Relaxed structures: GeClBr

Hydrostatic pressure was applied to GeClBr. The atoms and the lattice relaxed at each pressure.

GeClBr (C2/m), relaxed in r2SCAN+rVV10 (VASP):
{"group": "C2/m", "cell": {"a": 12.134, "b": 3.902, "c": 7.395, "beta": 100.15}, "sites": [["Br", "4i", 0.1138, 0.5, 0.3352], ["Cl", "4i", 0.1304, 0, 0.9314], ["Ge", "4i", 0.2398, 0, 0.2282]]}

GeClBr (C2/m), relaxed in rev-vdW-DF2 (VASP):
{"group": "C2/m", "cell": {"a": 12.322, "b": 3.951, "c": 7.058, "beta": 100.27}, "sites": [["Br", "4i", 0.1139, 0.5, 0.3475], ["Cl", "4i", 0.1302, 0, 0.9086], ["Ge", "4i", 0.2428, 0, 0.2355]]}

GeClBr (C2/m), at 2 GPa, relaxed in r2SCAN+rVV10 (VASP):
{"group": "C2/m", "cell": {"a": 11.591, "b": 3.836, "c": 7.088, "beta": 100.48}, "sites": [["Br", "4i", 0.1077, 0.5, 0.3409], ["Cl", "4i", 0.1269, 0, 0.9208], ["Ge", "4i", 0.245, 0, 0.2361]]}

GeClBr (C2/m), at 2 GPa, relaxed in rev-vdW-DF2 (VASP):
{"group": "C2/m", "cell": {"a": 11.884, "b": 3.878, "c": 6.792, "beta": 100.97}, "sites": [["Br", "4i", 0.1096, 0.5, 0.3529], ["Cl", "4i", 0.1241, 0, 0.8937], ["Ge", "4i", 0.2491, 0, 0.2429]]}

GeClBr (C2/m), at 4 GPa, relaxed in r2SCAN+rVV10 (VASP):
{"group": "C2/m", "cell": {"a": 11.323, "b": 3.782, "c": 6.936, "beta": 100.74}, "sites": [["Br", "4i", 0.1053, 0.5, 0.3436], ["Cl", "4i", 0.1244, 0, 0.9159], ["Ge", "4i", 0.2492, 0, 0.2406]]}

GeClBr (C2/m), at 4 GPa, relaxed in rev-vdW-DF2 (VASP):
{"group": "C2/m", "cell": {"a": 11.68, "b": 3.816, "c": 6.654, "beta": 101.07}, "sites": [["Br", "4i", 0.1073, 0.5, 0.3542], ["Cl", "4i", 0.1203, 0, 0.8886], ["Ge", "4i", 0.2482, 0.5, 0.7545]]}

GeClBr (C2/m), at 6 GPa, relaxed in r2SCAN+rVV10 (VASP):
{"group": "C2/m", "cell": {"a": 11.164, "b": 3.735, "c": 6.82, "beta": 100.9}, "sites": [["Br", "4i", 0.1038, 0.5, 0.3447], ["Cl", "4i", 0.1226, 0, 0.9126], ["Ge", "4i", 0.2474, 0.5, 0.7558]]}

GeClBr (C2/m), at 6 GPa, relaxed in rev-vdW-DF2 (VASP):
{"group": "C2/m", "cell": {"a": 11.547, "b": 3.762, "c": 6.545, "beta": 101.03}, "sites": [["Br", "4i", 0.1056, 0.5, 0.3543], ["Cl", "4i", 0.1175, 0, 0.8862], ["Ge", "4i", 0.2463, 0.5, 0.7529]]}
